Relaxed structures from a DFT study of TiCl4 adsorbed on hydroxylated monoclinic ZrO2(-111), with 4.5 bridging OH per nm²

They can include metastable forms and reference structures, such as a clean host or a free molecule. Learned potentials proposed many of the starting structures, and made any amorphous part.

A slab (Cl4H12O78TiZr36), relaxed in r2SCAN+rVV10 with the first 45 atoms held:
131
Lattice="11.9703 0 0 -4.9808 11.1149 0 0 0 31" pbc="T T F"
H 0.136 2.003 5.001
H 6.455 5.707 5.001
H 0.808 9.414 5
H 7.439 2.711 5.131
H 1.79 6.416 5.131
H -3.862 10.115 5.135
O -0.314 2.757 5.399
O 6.005 6.461 5.4
O 0.357 10.167 5.4
O 7.946 3.331 5.665
O 2.297 7.037 5.664
O -3.355 10.739 5.665
O 10.665 0.424 6.316
O 5.014 4.129 6.315
O -0.636 7.834 6.316
O 4.149 0.677 6.63
O 8.146 0.699 6.563
Zr 9.684 2.355 6.648
O -1.501 4.382 6.631
O 2.496 4.404 6.561
Zr 4.033 6.059 6.648
O -3.155 8.109 6.562
O 4.819 8.087 6.63
Zr -1.617 9.764 6.647
Zr 3.741 2.632 7.046
Zr -1.91 6.337 7.046
Zr 4.411 10.042 7.046
Zr 6.226 0.108 7.101
Zr 0.575 3.813 7.1
Zr 6.894 7.518 7.101
O 1.75 2.014 7.175
O 8.07 5.719 7.178
O 2.42 9.424 7.178
Zr 0.501 0.4 7.405
Zr 6.821 4.106 7.405
Zr 1.17 7.811 7.405
O 5.89 2.14 7.743
O 0.24 5.845 7.743
O 6.559 9.55 7.743
O -0.659 2.231 8.026
O 5.661 5.936 8.027
O 0.011 9.641 8.027
O 8.57 3.07 8.241
O 2.919 6.775 8.241
O -2.731 10.48 8.24
O 3.804 3.022 8.994
O -1.846 6.734 8.972
O 4.464 10.414 8.987
O 6.684 0.183 9.325
O 1.043 3.901 9.316
O 7.339 7.61 9.308
O 0.246 0.323 9.543
O 6.554 4.019 9.544
O 0.921 7.723 9.549
Zr -0.092 5.733 9.834
Zr 6.23 9.449 9.842
Zr 5.552 2.035 9.87
O 4.246 0.466 10.006
O -1.405 4.169 9.99
O 4.913 7.875 10.053
Zr -0.28 2.346 10.164
Zr 8.618 3.556 10.247
Zr 6.045 6.04 10.166
Zr 0.394 9.743 10.182
Zr 2.975 7.255 10.282
Zr -2.677 10.977 10.257
O 9.742 1.724 10.408
O 4.096 5.439 10.447
O -1.553 9.143 10.423
Zr 8.421 0.161 10.58
Zr 2.796 3.853 10.594
Zr -2.88 7.579 10.556
O 8.104 5.587 10.843
O 1.786 1.889 10.895
O 2.467 9.258 10.916
O 7.305 1.995 11.096
O 1.651 5.691 11.108
O -3.997 9.414 11.093
O -1.146 6.574 11.401
O 5.211 10.308 11.432
O 4.539 2.885 11.485
O -0.22 2.848 12.175
O 6.102 6.507 12.203
O 0.462 10.281 12.19
O 8.983 3.657 12.37
O -2.304 11.068 12.385
O 3.351 7.314 12.554
O 8.086 0.054 12.676
O 2.513 3.816 12.714
O -3.197 7.472 12.652
Zr 1.502 1.797 13.032
Zr 7.878 5.46 12.994
O 0.885 7.598 13.075
Zr 2.19 9.2 13.058
O 0.275 0.192 13.238
O 6.548 3.89 13.186
Zr 7.732 2.09 13.307
Zr 1.981 5.784 13.281
Zr -1.099 6.982 13.335
Zr -3.493 9.518 13.304
Zr 5.253 10.727 13.36
Zr 4.6 3.256 13.483
O 0.115 5.189 13.705
O 5.794 1.502 13.767
O 9.819 1.544 13.751
Zr -1.37 3.55 13.773
Zr 5.155 7.421 13.788
O -1.465 8.937 13.781
O 6.516 8.958 13.778
Zr -0.677 10.974 13.774
O 3.307 1.761 14.096
O -2.327 5.465 14.098
O 4.012 9.213 14.117
O 3.927 5.288 14.307
O 6.874 6.329 14.616
O 0.339 2.569 14.702
O 1.049 10.007 14.729
O 8.605 3.143 14.984
O -2.635 10.56 15.018
H 0.862 3.051 15.369
H 1.912 0.186 15.456
H 8.117 3.819 15.466
H 0.999 9.419 15.492
H 6.928 6.191 15.564
Cl 1.861 6.86 15.774
O 4.785 7.094 15.898
Cl 5.48 3.738 16.2
Ti 3.826 5.397 16.244
H 4.634 7.792 16.544
Cl 2.233 3.806 16.712
Cl 4.087 5.956 18.421

A slab (Cl4H12O78TiZr36), relaxed in r2SCAN+rVV10 with the first 45 atoms held:
131
Lattice="11.9703 0 0 -4.9808 11.1149 0 0 0 31" pbc="T T F"
H 0.136 2.003 5.001
H 6.455 5.707 5.001
H 0.808 9.414 5
H 7.439 2.711 5.131
H 1.79 6.416 5.131
H -3.862 10.115 5.135
O -0.314 2.757 5.399
O 6.005 6.461 5.4
O 0.357 10.167 5.4
O 7.946 3.331 5.665
O 2.297 7.037 5.664
O -3.355 10.739 5.665
O 10.665 0.424 6.316
O 5.014 4.129 6.315
O -0.636 7.834 6.316
O 4.149 0.677 6.63
O 8.146 0.699 6.563
Zr 9.684 2.355 6.648
O -1.501 4.382 6.631
O 2.496 4.404 6.561
Zr 4.033 6.059 6.648
O -3.155 8.109 6.562
O 4.819 8.087 6.63
Zr -1.617 9.764 6.647
Zr 3.741 2.632 7.046
Zr -1.91 6.337 7.046
Zr 4.411 10.042 7.046
Zr 6.226 0.108 7.101
Zr 0.575 3.813 7.1
Zr 6.894 7.518 7.101
O 1.75 2.014 7.175
O 8.07 5.719 7.178
O 2.42 9.424 7.178
Zr 0.501 0.4 7.405
Zr 6.821 4.106 7.405
Zr 1.17 7.811 7.405
O 5.89 2.14 7.743
O 0.24 5.845 7.743
O 6.559 9.55 7.743
O -0.659 2.231 8.026
O 5.661 5.936 8.027
O 0.011 9.641 8.027
O 8.57 3.07 8.241
O 2.919 6.775 8.241
O -2.731 10.48 8.24
O 3.8 3.018 8.999
O -1.848 6.724 8.975
O 4.46 10.412 8.986
O 6.683 0.183 9.328
O 1.044 3.897 9.317
O 7.339 7.606 9.304
O 0.246 0.323 9.545
O 6.555 4.019 9.542
O 0.921 7.723 9.547
Zr -0.086 5.731 9.837
Zr 6.226 9.444 9.84
Zr 5.551 2.037 9.867
O 4.249 0.467 10.02
O -1.403 4.171 10.002
O 4.911 7.872 10.055
Zr -0.279 2.345 10.165
Zr 8.619 3.557 10.248
Zr 6.046 6.039 10.159
Zr 0.391 9.741 10.176
Zr 2.971 7.241 10.286
Zr -2.68 10.972 10.258
O 9.739 1.726 10.405
O 4.097 5.432 10.439
O -1.557 9.142 10.404
Zr 8.421 0.162 10.583
Zr 2.79 3.858 10.605
Zr -2.878 7.577 10.557
O 8.105 5.587 10.843
O 1.791 1.889 10.899
O 2.46 9.245 10.924
O 7.301 1.999 11.101
O 1.644 5.69 11.112
O -4.002 9.405 11.086
O -1.114 6.607 11.409
O 5.206 10.315 11.424
O 4.554 2.899 11.493
O -0.217 2.836 12.175
O 6.099 6.511 12.192
O 0.442 10.236 12.197
O 8.983 3.66 12.374
O -2.319 11.042 12.375
O 3.337 7.279 12.552
O -3.201 7.462 12.65
O 8.074 0.056 12.677
O 2.525 3.812 12.734
Zr 1.501 1.775 13.027
Zr 7.878 5.467 12.999
Zr 2.183 9.184 13.055
O 0.268 0.178 13.241
O 6.557 3.891 13.22
Zr 7.745 2.091 13.312
Zr -1.094 6.97 13.347
O 0.912 7.582 13.286
Zr -3.502 9.506 13.304
Zr 2.009 5.761 13.352
Zr 5.247 10.712 13.355
Zr 4.615 3.253 13.477
O 9.82 1.533 13.741
O 0.103 5.173 13.712
O 6.5 8.936 13.735
O 5.817 1.514 13.839
Zr -1.365 3.547 13.775
Zr 5.154 7.389 13.778
O -1.473 8.931 13.773
Zr -0.682 10.951 13.783
O 3.332 1.723 14.032
O -2.328 5.464 14.104
O 3.988 9.199 14.083
O 4.031 5.292 14.319
O 6.873 6.332 14.622
O 0.334 2.556 14.7
O 1.046 9.99 14.75
O 8.63 3.127 14.996
O -2.638 10.561 15.01
H 0.872 2.988 15.387
H 1.533 10.455 15.437
H 1.908 0.178 15.462
H 8.145 3.794 15.496
H 6.766 5.916 15.487
O 2.11 6.197 15.491
H 1.417 6.514 16.077
Ti 3.678 5.316 16.287
Cl 4.857 7.446 16.367
Cl 2.585 3.309 16.532
Cl 5.682 4.074 16.477
Cl 3.062 5.891 18.38

A slab (Cl4H12O78TiZr36), relaxed in r2SCAN+rVV10 with the first 45 atoms held:
131
Lattice="11.9703 0 0 -4.9808 11.1149 0 0 0 31" pbc="T T F"
H 0.136 2.003 5.001
H 6.455 5.707 5.001
H 0.808 9.414 5
H 7.439 2.711 5.131
H 1.79 6.416 5.131
H -3.862 10.115 5.135
O -0.314 2.757 5.399
O 6.005 6.461 5.4
O 0.357 10.167 5.4
O 7.946 3.331 5.665
O 2.297 7.037 5.664
O -3.355 10.739 5.665
O 10.665 0.424 6.316
O 5.014 4.129 6.315
O -0.636 7.834 6.316
O 4.149 0.677 6.63
O 8.146 0.699 6.563
Zr 9.684 2.355 6.648
O -1.501 4.382 6.631
O 2.496 4.404 6.561
Zr 4.033 6.059 6.648
O -3.155 8.109 6.562
O 4.819 8.087 6.63
Zr -1.617 9.764 6.647
Zr 3.741 2.632 7.046
Zr -1.91 6.337 7.046
Zr 4.411 10.042 7.046
Zr 6.226 0.108 7.101
Zr 0.575 3.813 7.1
Zr 6.894 7.518 7.101
O 1.75 2.014 7.175
O 8.07 5.719 7.178
O 2.42 9.424 7.178
Zr 0.501 0.4 7.405
Zr 6.821 4.106 7.405
Zr 1.17 7.811 7.405
O 5.89 2.14 7.743
O 0.24 5.845 7.743
O 6.559 9.55 7.743
O -0.659 2.231 8.026
O 5.661 5.936 8.027
O 0.011 9.641 8.027
O 8.57 3.07 8.241
O 2.919 6.775 8.241
O -2.731 10.48 8.24
O 3.79 2.997 8.981
O -1.852 6.712 8.983
O 4.46 10.432 8.999
O 6.699 0.192 9.334
O 1.021 3.895 9.306
O 7.347 7.595 9.32
O 0.236 0.315 9.541
O 6.565 4.01 9.55
O 0.93 7.742 9.554
Zr 5.566 2.022 9.843
Zr -0.09 5.737 9.838
Zr 6.215 9.449 9.867
O 4.25 0.47 10.036
O -1.404 4.172 10.047
O 4.916 7.869 10.024
Zr -0.282 2.334 10.16
Zr 6.035 6.036 10.163
Zr 0.403 9.759 10.175
Zr -2.683 10.962 10.247
Zr 8.619 3.548 10.283
Zr 2.973 7.264 10.266
O 9.744 1.729 10.415
O 4.076 5.438 10.384
O -1.557 9.138 10.401
Zr 8.48 0.146 10.644
Zr 2.769 3.868 10.562
Zr -2.879 7.571 10.567
O 1.761 1.874 10.873
O 8.094 5.566 10.894
O 2.479 9.311 10.945
O 7.291 1.971 11.141
O 1.638 5.689 11.097
O -3.989 9.403 11.09
O 4.544 2.957 11.405
O -1.105 6.611 11.425
O 5.213 10.273 11.469
O -0.285 2.775 12.218
O 6.067 6.46 12.2
O 0.448 10.184 12.194
O 8.934 3.616 12.439
O 3.317 7.304 12.39
O -2.324 11.062 12.383
O 2.415 3.729 12.663
O -3.224 7.452 12.66
O 8.325 0.181 12.861
Zr 1.505 1.736 13.018
Zr 7.815 5.481 13.041
Zr 2.159 9.161 13.058
O 0.229 0.123 13.208
Zr 7.582 2.092 13.341
Zr 2.123 5.776 13.312
O 0.939 7.588 13.286
Zr -3.545 9.469 13.299
Zr 4.508 3.224 13.358
Zr -1.08 7.003 13.356
O 5.666 1.423 13.475
O 6.547 3.863 13.48
Zr 5.322 10.479 13.538
O 6.473 8.808 13.722
O -1.482 8.936 13.742
Zr -1.223 3.726 13.784
O 0.168 5.25 13.768
O 4.15 5.184 13.783
Zr 4.941 7.155 13.808
Zr -0.717 10.945 13.773
O 3.269 1.749 14.145
O -2.351 5.501 14.071
O 3.96 9.041 14.102
O 0.391 2.535 14.624
O 9.171 2.602 14.709
O 6.708 6.3 14.746
O 1.028 9.99 14.729
O 2.984 6.768 15.044
O -2.704 10.503 15.001
H 1.526 10.533 15.359
H 1.785 0.063 15.482
H 6.762 5.66 15.472
H 2.552 7.512 15.477
H 0.429 2.395 15.574
Cl 10.433 0.21 15.913
Cl 6.976 1.444 16.082
Ti 8.869 2.828 16.537
Cl -1.086 4.069 16.589
O 7.822 4.302 16.683
H 7.794 4.718 17.554
Cl 9.11 2.075 18.623
